Relaxed surfaces of CaZnOSe (P63mc)

Miller indices refer to the conventional cell with roughly a = 3.9 Å, c = 11.8 Å. A slab's termination, or an adsorbate's site, needn't be the most stable one. Unless it was free, the lattice is the bulk crystal's, which may come from another functional.

A (10-10) slab (8 Ca, 8 O, 8 Se and 8 Zn atoms), relaxed in r2SCAN:
32
Lattice="3.8615 0 0 0 11.5823 0 0 0 28.3965" pbc="T T F"
O 0 0.62 8.088
Zn 0 2.421 8.132
Se 1.931 3.811 8.509
Ca 1.931 11.32 8.737
Se 0 8.957 9.466
Ca 0 5.89 10.036
Zn 1.931 2.539 10.74
Zn 1.931 8.336 10.811
O 1.931 0.639 10.857
O 1.931 6.409 11.045
Ca 0 0.014 11.905
Se 0 3.519 11.93
Se 1.931 9.329 13.065
Ca 1.931 5.791 13.223
O 0 0.639 14.121
Zn 0 2.536 14.187
Zn 0 8.327 14.21
O 0 6.43 14.276
Ca 1.931 0 15.174
Se 1.931 3.538 15.331
Ca 0 5.805 16.491
Se 0 9.31 16.467
O 1.931 0.618 17.351
O 1.931 6.43 17.539
Zn 1.931 2.544 17.585
Zn 1.931 8.33 17.656
Ca 0 0.099 18.361
Se 0 3.166 18.931
Ca 1.931 5.529 19.659
Se 1.931 9.603 19.888
O 0 6.411 20.309
Zn 0 8.212 20.265

A (10-10) slab (8 Ca, 8 O, 8 Se and 8 Zn atoms), relaxed in r2SCAN:
32
Lattice="3.8615 0 0 0 11.5823 0 0 0 27.2818" pbc="T T F"
Se 0 9.066 7.346
Ca 0 6.24 7.94
Zn 1.931 8.48 8.62
O 1.931 6.486 8.889
O 1.931 0.541 9.078
Zn 1.931 2.325 9.131
Se 0 3.686 9.467
Ca 0 11.246 9.643
Se 1.931 9.198 11.004
Ca 1.931 5.891 11.083
Zn 0 2.464 11.798
O 0 0.586 11.859
O 0 6.387 12.167
Zn 0 8.283 12.159
Se 1.931 3.49 12.894
Ca 1.931 11.574 12.897
Ca 0 5.782 14.385
Se 0 9.281 14.387
O 1.931 0.596 15.115
Zn 1.931 2.492 15.123
O 1.931 6.377 15.422
Zn 1.931 8.255 15.484
Ca 0 0.1 16.199
Se 0 3.407 16.278
Ca 1.931 5.455 17.639
Se 1.931 9.477 17.815
O 0 6.333 18.204
Zn 0 8.116 18.151
O 0 0.695 18.392
Zn 0 2.689 18.661
Ca 1.931 0.449 19.342
Se 1.931 3.275 19.935

A (21-30) slab (18 Ca, 18 O, 18 Se and 18 Zn atoms), relaxed in r2SCAN:
72
Lattice="10.2165 0 0 0 11.5823 0 0 0 26.3956" pbc="T T F"
Se 2.327 3.697 7.728
O 0.231 0.639 7.97
Zn 0.342 2.458 8.007
Se 4.235 9.119 8.019
Ca 2.137 11.271 8.164
Ca 4.301 5.805 8.594
Se 8.804 3.753 9.04
O 6.783 0.625 9.173
O 6.252 6.447 9.189
Zn 6.099 8.271 9.157
Zn 6.859 2.427 9.273
Se 0.588 9.004 9.323
Ca 8.84 11.428 9.264
Zn 2.915 2.521 9.799
Ca 0.79 5.789 9.81
Zn 2.868 8.346 9.918
O 2.937 0.613 9.996
O 2.891 6.433 10.175
Se 5.089 3.535 10.437
Ca 5.123 11.528 10.441
Se 7.327 9.318 10.916
Ca 7.32 5.802 10.986
Zn 9.494 2.57 11.197
O 9.518 0.666 11.292
Zn 9.559 8.295 11.276
O 9.534 6.395 11.396
Se 1.508 3.506 11.649
Ca 1.461 0.042 11.686
Se 3.632 9.318 12.083
Ca 3.688 5.816 12.22
O 5.803 0.633 12.548
Zn 5.81 2.527 12.58
Zn 5.826 8.328 12.616
O 5.849 6.434 12.655
Ca 8.002 0.064 12.906
Se 8.032 3.514 12.976
Se 10.212 9.305 13.42
Ca 0.025 5.855 13.49
O 2.178 0.643 13.741
Zn 2.201 2.537 13.779
O 2.224 6.424 13.848
Zn 2.217 8.318 13.815
Ca 4.339 0.025 14.176
Se 4.395 3.526 14.313
Ca 6.567 5.833 14.709
Se 6.519 9.297 14.746
O 8.71 0.604 15
Zn 8.684 2.504 15.119
O 8.726 6.457 15.104
Zn 8.749 8.361 15.199
Ca 0.707 0.011 15.41
Se 0.7 3.527 15.48
Ca 2.904 5.737 15.955
Se 2.938 9.326 15.958
O 5.136 0.642 16.221
O 5.09 6.404 16.399
Zn 5.159 2.555 16.478
Zn 5.112 8.312 16.597
Ca 7.237 11.58 16.585
Se 7.44 3.212 17.073
Ca 9.403 5.637 17.132
Zn 1.169 8.218 17.123
O 1.775 0.656 17.207
Zn 1.928 2.479 17.239
O 1.244 6.416 17.223
Se 9.44 9.544 17.356
Ca 3.727 0.014 17.801
Ca 5.89 5.48 18.232
Se 3.792 3.328 18.376
O 7.796 6.43 18.426
Zn 7.685 8.249 18.389
Se 5.701 9.488 18.668

A (20-21) slab (14 Ca, 14 O, 14 Se and 14 Zn atoms), relaxed in r2SCAN with the first 24 atoms held:
56
Lattice="3.8615 0 0 1.9307 23.4048 0 0 0 27.703" pbc="T T F"
O 1.931 5.85 11.647
Ca 1.931 22.765 11.837
Zn 1.931 7.729 11.919
Ca 3.861 16.874 12.113
Se 3.861 2.84 12.339
O 1.931 11.582 12.475
Se 3.861 20.354 12.615
Zn 1.931 13.461 12.746
O 1.931 17.313 13.302
Ca 3.861 10.824 13.492
Zn 1.931 19.192 13.573
Ca 1.931 4.933 13.767
Se 3.861 14.303 13.994
O 1.931 23.045 14.13
Se 1.931 8.412 14.27
Zn 3.861 1.519 14.401
O 3.861 5.372 14.957
Ca 3.861 22.288 15.147
Zn 3.861 7.251 15.228
Ca 1.931 16.397 15.422
Se 1.931 2.362 15.649
O 3.861 11.104 15.785
Se 1.931 19.876 15.925
Zn 3.861 12.983 16.056
O 3.861 0.525 8.014
Zn 3.861 2.302 8.34
Ca 3.861 23.045 8.608
Se 1.931 3.586 8.922
Se 1.931 20.553 8.91
Ca 1.931 17.665 9.134
O 3.861 11.833 9.665
Zn 3.861 13.588 9.971
O 3.861 17.867 10.075
Ca 1.931 10.879 10.276
Zn 3.861 19.861 10.258
Se 1.931 14.946 10.42
Ca 3.861 5.451 10.636
Se 3.861 8.563 10.657
O 1.931 0.126 10.835
Zn 1.931 2.036 11.048
O 3.861 16.87 16.52
Ca 1.931 10.441 16.695
Zn 3.861 18.736 16.97
Ca 3.861 4.201 17.167
O 3.861 22.592 17.318
Se 1.931 13.539 17.412
Se 3.861 8.258 17.676
Zn 1.931 1.116 17.85
O 1.931 5.077 17.784
Zn 1.931 6.85 17.943
Ca 1.931 22.134 18.321
Ca 3.861 15.721 18.532
Se 3.861 1.587 19.145
O 1.931 16.458 19.306
Se 3.861 19.649 19.334
Zn 1.931 18.247 19.56

A (11-20) slab (12 Ca, 12 O, 12 Se and 12 Zn atoms), relaxed in r2SCAN:
48
Lattice="6.6882 0 0 0 11.5823 0 0 0 24.6736" pbc="T T F"
Se 2.482 3.39 7.178
Se 4.207 9.181 7.178
Ca 4.378 5.74 7.706
Ca 2.31 11.531 7.706
O 0.297 0.658 7.918
Zn 0.449 2.483 7.933
O 6.391 6.449 7.918
Zn 6.239 8.275 7.933
Zn 3.353 2.526 9.289
Zn 3.336 8.317 9.289
Se 5.596 3.548 9.432
Se 1.092 9.339 9.432
O 3.4 0.624 9.49
Ca 1.081 5.752 9.482
O 3.289 6.415 9.49
Ca 5.608 11.543 9.482
Se 2.262 3.507 11.31
Se 4.426 9.298 11.31
Ca 2.221 0.045 11.378
O 6.686 0.631 11.41
Zn 0.011 2.525 11.41
Ca 4.467 5.836 11.378
O 0.003 6.422 11.41
Zn 6.677 8.317 11.41
Ca 5.565 0.045 13.295
O 3.341 0.631 13.263
Zn 3.355 2.525 13.264
Ca 1.123 5.836 13.295
O 3.347 6.422 13.263
Zn 3.333 8.317 13.264
Se 5.607 3.507 13.364
Se 1.082 9.298 13.364
O 0.056 0.624 15.184
Se 2.252 3.548 15.242
Ca 4.425 5.752 15.192
O 6.633 6.415 15.184
Se 4.436 9.339 15.242
Ca 2.263 11.543 15.192
Zn 0.009 2.526 15.385
Zn 6.68 8.317 15.385
Zn 3.793 2.483 16.741
Zn 2.895 8.275 16.741
O 3.641 0.658 16.755
O 3.047 6.449 16.755
Ca 1.034 5.74 16.968
Ca 5.654 11.531 16.968
Se 5.826 3.39 17.495
Se 0.862 9.181 17.495
